Relaxed structures from a DFT study of interstitial C at the asymmetric 70° grain boundary (10 -6 -4 1)/(8 -6 -2 -9) in hcp Ru

They can include metastable forms and reference structures, such as a clean host or a free molecule. Learned potentials proposed many of the starting structures, and made any amorphous part.

The boundary with its guests taken out again (Ru236), relaxed in r2SCAN:
236
Lattice="9.7382 0 0.0045 4.1066 10.3436 0.0064 1.8698 -5.056 32.1932" pbc="T T T"
Ru 10.279 10.177 0.026
Ru 6.545 8.134 0.322
Ru 3.91 8.487 0.29
Ru 9.914 6.444 0.541
Ru 2.799 6.115 0.57
Ru 8.797 4.07 0.798
Ru 6.177 4.414 0.778
Ru 2.449 2.377 1.019
Ru 5.062 2.043 1.08
Ru 1.319 0.011 1.343
Ru 8.416 0.346 1.312
Ru 8.787 8.667 1.613
Ru 11.403 8.319 1.674
Ru 7.656 6.282 1.924
Ru 5.03 6.625 1.887
Ru 3.935 4.25 2.136
Ru 11.055 4.585 2.091
Ru 9.941 2.193 2.389
Ru 7.308 2.55 2.405
Ru 6.166 0.194 2.701
Ru 3.552 0.506 2.662
Ru 3.913 8.855 2.924
Ru 6.504 8.492 2.985
Ru 9.933 6.8 3.242
Ru 12.533 6.492 3.277
Ru 8.822 4.405 3.435
Ru 6.181 4.758 3.483
Ru 5.057 2.385 3.74
Ru 2.45 2.701 3.716
Ru 8.393 0.7 3.943
Ru 1.335 0.347 4.004
Ru 8.847 9 4.227
Ru 11.422 8.709 4.414
Ru 7.617 6.651 4.537
Ru 5.02 7.044 4.639
Ru 3.937 4.627 4.747
Ru 11.019 4.889 4.75
Ru 9.966 2.52 4.976
Ru 7.296 2.912 5.073
Ru 3.574 0.811 5.367
Ru 6.171 0.504 5.487
Ru 8.769 4.877 5.961
Ru 12.252 6.792 5.997
Ru 9.729 7.283 5.994
Ru 6.959 8.704 5.989
Ru 6.143 5.235 6.223
Ru 5.003 2.846 6.252
Ru 8.63 0.196 6.425
Ru 2.348 2.88 6.495
Ru 1.362 0.33 6.588
Ru 4.391 8.414 6.68
Ru 3.669 4.979 7.167
Ru 9.49 2.482 7.34
Ru 10.786 4.95 7.438
Ru 11.328 8.77 7.377
Ru 6.967 1.915 7.661
Ru 7.721 6.886 7.798
Ru 4.753 -1.06 8
Ru 7.949 4.325 8.14
Ru 4.213 1.544 8.15
Ru 5.142 6.584 8.465
Ru 6.207 8.96 8.53
Ru 5.485 3.932 8.579
Ru 1.653 1.341 8.782
Ru 12.169 6.315 9
Ru 2.761 3.617 9.065
Ru 8.801 0.894 9.229
Ru 13.316 8.62 9.246
Ru 9.537 5.89 9.521
Ru 6.158 0.496 9.701
Ru 9.948 3.281 9.668
Ru 10.675 8.295 9.796
Ru 6.909 5.531 10.094
Ru 7.298 2.826 10.155
Ru 3.553 0.111 10.271
Ru 8.045 7.898 10.268
Ru 4.674 2.486 10.643
Ru 4.302 5.162 10.573
Ru 10.683 -0.212 10.81
Ru 5.43 7.545 10.879
Ru 11.443 4.809 11.145
Ru 11.816 2.147 11.23
Ru 8.048 -0.587 11.372
Ru 12.55 7.174 11.43
Ru 9.182 1.772 11.718
Ru 8.803 4.423 11.673
Ru 5.418 -0.951 11.903
Ru 9.921 6.798 11.956
Ru 6.543 1.403 12.234
Ru 6.178 4.039 12.206
Ru 2.818 -1.312 12.434
Ru 7.305 6.431 12.5
Ru 3.567 3.675 12.734
Ru 3.937 1.049 12.777
Ru 9.931 -1.672 12.994
Ru 4.682 6.06 13.026
Ru 11.05 0.684 13.311
Ru 10.67 3.308 13.271
Ru 7.31 -2.042 13.528
Ru 11.796 5.685 13.576
Ru 8.429 0.31 13.846
Ru 8.047 2.929 13.796
Ru 9.175 5.319 14.111
Ru 8.798 7.93 14.063
Ru 5.431 2.567 14.338
Ru 5.808 -0.053 14.379
Ru 6.552 4.949 14.645
Ru 6.173 7.564 14.599
Ru 3.186 -0.423 14.912
Ru 2.811 2.2 14.872
Ru 13.293 7.189 15.134
Ru 3.932 4.576 15.182
Ru 9.924 1.831 15.409
Ru 10.302 -0.781 15.455
Ru 11.047 4.208 15.716
Ru 10.669 6.824 15.672
Ru 7.305 1.464 15.949
Ru 7.682 -1.154 15.991
Ru 8.425 3.837 16.246
Ru 8.048 6.456 16.203
Ru 5.061 -1.522 16.522
Ru 4.683 1.093 16.478
Ru 5.427 6.083 16.74
Ru 5.805 3.471 16.786
Ru 11.797 0.726 17.013
Ru 2.436 -1.887 17.061
Ru 12.918 3.102 17.322
Ru 12.544 5.725 17.282
Ru 9.178 0.353 17.55
Ru 9.556 -2.262 17.595
Ru 9.922 5.355 17.816
Ru 10.298 2.735 17.856
Ru 6.931 -2.628 18.131
Ru 6.555 -0.017 18.083
Ru 7.3 4.991 18.349
Ru 7.682 2.372 18.398
Ru 3.933 -0.383 18.618
Ru 8.419 7.344 18.667
Ru 5.06 1.994 18.923
Ru 4.68 4.618 18.883
Ru 11.048 -0.758 19.168
Ru 5.798 6.974 19.201
Ru 11.792 4.252 19.417
Ru 12.162 1.627 19.46
Ru 8.425 -1.129 19.695
Ru 12.911 6.614 19.761
Ru 9.552 1.263 19.988
Ru 9.186 3.898 19.961
Ru 5.808 -1.497 20.238
Ru 10.312 6.253 20.292
Ru 6.927 0.879 20.522
Ru 6.547 3.53 20.477
Ru 3.179 -1.873 20.765
Ru 7.682 5.889 20.823
Ru 4.286 0.492 21.049
Ru 3.914 3.154 20.965
Ru 10.3 -2.244 21.316
Ru 5.046 5.514 21.385
Ru 11.427 0.14 21.621
Ru 11.056 2.816 21.551
Ru 7.684 -2.596 21.927
Ru 12.177 5.191 21.924
Ru 8.432 2.476 22.04
Ru 8.821 -0.23 22.1
Ru 5.055 -2.994 22.399
Ru 5.781 2.02 22.526
Ru 9.572 4.805 22.493
Ru 6.192 -0.589 22.673
Ru 2.413 -3.318 22.949
Ru 6.929 4.407 22.966
Ru 12.969 1.685 23.13
Ru 3.561 -1.014 23.195
Ru 14.077 3.96 23.413
Ru 10.244 1.37 23.616
Ru 9.522 -3.658 23.665
Ru 10.587 -1.282 23.73
Ru 11.517 3.758 24.045
Ru 7.78 0.977 24.055
Ru 10.976 6.362 24.195
Ru 8.009 -1.584 24.397
Ru 8.762 3.387 24.533
Ru 4.401 -3.468 24.818
Ru 4.943 0.351 24.756
Ru 6.24 2.82 24.855
Ru 12.06 0.323 25.027
Ru 11.338 -3.112 25.514
Ru 14.367 4.972 25.607
Ru 13.382 2.422 25.7
Ru 7.099 5.106 25.77
Ru 10.727 2.456 25.942
Ru 9.587 0.067 25.971
Ru 8.77 -3.402 26.205
Ru 6 -1.982 26.201
Ru 3.478 -1.49 26.197
Ru 6.96 0.425 26.234
Ru 9.559 4.798 26.707
Ru 12.155 4.491 26.827
Ru 8.434 2.39 27.122
Ru 5.763 2.782 27.219
Ru 4.711 0.413 27.445
Ru 11.792 0.675 27.448
Ru 10.709 -1.742 27.556
Ru 8.112 -1.349 27.658
Ru 4.307 -3.407 27.78
Ru 6.882 -3.699 27.968
Ru 14.394 4.954 28.191
Ru 7.337 4.602 28.251
Ru 13.279 2.6 28.479
Ru 10.672 2.916 28.454
Ru 9.548 0.544 28.711
Ru 6.908 0.896 28.76
Ru 3.196 -1.191 28.918
Ru 5.796 -1.498 28.952
Ru 9.226 -3.191 29.21
Ru 11.817 -3.553 29.271
Ru 12.177 4.796 29.532
Ru 9.563 5.107 29.494
Ru 8.421 2.752 29.79
Ru 5.789 3.109 29.806
Ru 4.674 0.717 30.104
Ru 11.794 1.052 30.058
Ru 10.699 -1.323 30.308
Ru 8.073 -0.98 30.271
Ru 4.326 -3.017 30.52
Ru 6.943 -3.365 30.582
Ru 7.314 4.956 30.882
Ru 14.411 5.291 30.851
Ru 10.667 3.259 31.115
Ru 13.28 2.925 31.176
Ru 9.553 0.887 31.417
Ru 6.933 1.232 31.397
Ru 12.931 -0.813 31.625
Ru 5.816 -1.142 31.653
Ru 11.819 -3.185 31.905
Ru 9.185 -2.832 31.873
Ru 5.45 -4.876 32.168
